Relaxed surfaces of LiYO2 (R-3m)

Miller indices refer to the conventional cell with roughly a = 3.3 Å, c = 14.9 Å. A slab's termination, or an adsorbate's site, needn't be the most stable one. Unless it was free, the lattice is the bulk crystal's, which may come from another functional.

A (0001) slab (6 Li, 12 O and 6 Y atoms), relaxed in r2SCAN with the first 10 atoms held:
24
Lattice="3.354 0 0 0 5.8092 0 0 0 30.3249" pbc="T T F"
Li 0 1.936 12.658
Li 1.677 4.841 12.658
O 1.677 0.968 13.979
O 0 3.873 13.979
Y 0 0 15.162
Y 1.677 2.905 15.162
O 0 1.936 16.346
O 1.677 4.841 16.346
Li 1.677 0.968 17.667
Li 0 3.873 17.667
Li 0 0.201 8.096
O 1.677 5.018 8.882
O 0 1.805 9.09
Y 0 3.839 9.996
Y 1.677 0.969 10.316
O 1.677 2.984 11.273
O 0 5.73 11.395
O 0 0.079 18.929
O 1.677 2.825 19.052
Y 1.677 4.84 20.009
Y 0 1.97 20.329
O 0 4.004 21.235
O 1.677 0.791 21.443
Li 0 5.609 22.229

A (0001) slab (3 Li, 6 O and 3 Y atoms), relaxed in r2SCAN with the first 4 atoms held:
12
Lattice="3.354 0 0 -1.677 2.9046 0 0 0 29.0044" pbc="T T F"
O 0 1.936 12.658
Y 1.677 0.968 13.842
O 0 0 15.026
Li 0 1.936 16.346
O 0 0 7.765
Y 0 1.936 8.677
O 1.677 0.968 10.053
Li 0 0 11.098
O 1.677 0.968 17.925
Y 0 0 18.996
O 0 1.936 20.299
Li 1.677 0.968 21.414

A (10-17) slab (14 Li, 28 O and 14 Y atoms), relaxed in r2SCAN with the first 22 atoms held:
56
Lattice="6.7079 0 0 -1.677 8.4271 0 0 0 27.3836" pbc="T T F"
O 1.677 3.109 11.589
O 5.031 3.109 11.589
Y 0 1.626 11.966
Y 3.354 1.626 11.966
O 1.677 0.144 12.342
O 5.031 0.144 12.342
Li 1.677 7.008 12.829
Li 5.031 7.008 12.829
O 0 5.445 13.315
O 3.354 5.445 13.315
Y 1.677 3.962 13.692
Y 5.031 3.962 13.692
O 0 2.48 14.068
O 3.354 2.48 14.068
Li 1.677 0.917 14.555
Li 5.031 0.917 14.555
O 1.677 7.781 15.042
O 5.031 7.781 15.042
Y 0 6.298 15.418
Y 3.354 6.298 15.418
O 1.677 4.816 15.795
O 5.031 4.816 15.795
Li 5.089 7.889 7.773
O -0.101 6.797 8.15
O 3.59 6.781 8.158
Y 1.741 5.472 8.437
Y 5.106 5.196 8.781
O 3.293 3.948 9.024
O 0.209 4.036 9.009
Li 4.405 2.438 9.492
Li 1.587 2.834 9.566
O 0.05 0.734 9.817
O 3.429 0.83 9.912
Y 0.057 7.781 10.173
Y 3.408 7.754 10.194
O 1.733 6.231 10.51
O 5.098 6.261 10.669
Li 0.206 4.734 11.08
Li 3.188 4.719 11.106
Li -0.206 3.191 16.304
Li 3.52 3.206 16.278
O 1.61 1.664 16.715
O 4.975 1.693 16.873
Y 6.651 0.144 17.21
Y 3.3 0.171 17.189
O 3.279 7.095 17.472
O -0.05 7.191 17.567
Li 5.121 5.091 17.817
Li 2.303 5.487 17.892
O -0.209 3.888 18.375
O 3.414 3.977 18.36
Y 1.602 2.728 18.603
Y 4.967 2.453 18.947
O 0.101 1.128 19.234
O 3.118 1.144 19.226
Li 1.619 0.036 19.61

A (10-14) slab (7 Li, 14 O and 7 Y atoms), relaxed in r2SCAN with the first 12 atoms held:
28
Lattice="3.354 0 0 0 6.331 0 0 0 29.1703" pbc="T T F"
O 0 6.191 12.246
Y 1.677 1.389 12.287
O 0 2.917 12.329
Li 1.677 4.554 12.287
O 1.677 1.637 14.543
Li 0 0 14.585
Y 0 3.166 14.585
O 1.677 4.694 14.627
O 0 3.414 16.841
O 0 0.14 16.925
Li 1.677 1.777 16.883
Y 1.677 4.942 16.883
Y 1.677 4.154 7.724
O 0 2.687 7.816
O 0 5.659 7.77
Li 1.677 1.294 7.989
Li 0 2.775 9.911
O 1.677 4.402 9.909
O 1.677 1.132 10.027
Y 0 5.932 9.978
O 1.677 5.199 19.143
Y 0 0.399 19.192
O 1.677 1.929 19.261
Li 0 3.556 19.259
Li 1.677 5.037 21.181
O 0 0.672 21.4
Y 1.677 2.177 21.446
O 0 3.644 21.354

A (01-12) slab (12 Li, 24 O and 12 Y atoms), relaxed in r2SCAN with the first 20 atoms held:
48
Lattice="6.331 0 0 2.7774 5.6893 0 0 0 31.555" pbc="T T F"
Li 2.777 1.735 13.068
Y 5.943 1.735 13.068
Y 4.166 4.579 13.068
Li 7.332 4.579 13.068
O 1.141 0.712 14.398
O 4.414 0.78 14.448
O 2.637 3.625 14.448
O 5.695 3.557 14.398
Y 4.166 2.602 15.778
Li 7.332 2.602 15.778
Li 5.555 5.447 15.778
Y 8.72 5.447 15.778
O 5.695 1.58 17.107
O 3.918 4.424 17.107
O 2.637 1.647 17.157
O 7.192 4.492 17.157
Li 1.001 0.625 18.487
Y 4.166 0.625 18.487
Y 2.389 3.47 18.487
Li 5.555 3.47 18.487
Y 2.15 3.319 7.972
O 2.122 1.329 8.425
O 6.68 4.168 8.424
Li 3.797 0.394 8.539
O 5.213 1.28 9.425
O 3.415 4.11 9.409
Y 0.844 0.558 10.061
Y 5.427 3.36 10.061
Li 4.22 0.661 10.985
Li 2.445 3.504 11.04
O 7.178 2.506 11.366
O 5.391 5.345 11.366
O 4.137 2.592 11.943
O 8.699 5.425 11.943
O 4.187 2.624 19.612
O 8.749 5.457 19.613
O 7.495 2.705 20.189
O 5.708 5.543 20.189
Li 4.111 4.545 20.515
Li 5.889 1.699 20.57
Y 2.934 1.802 21.494
Y 7.459 4.69 21.494
O 4.896 1.08 22.13
O 3.14 3.939 22.146
Li 6.312 1.966 23.016
O 1.656 1.031 23.13
O 6.206 3.881 23.131
Y 4.406 4.73 23.583
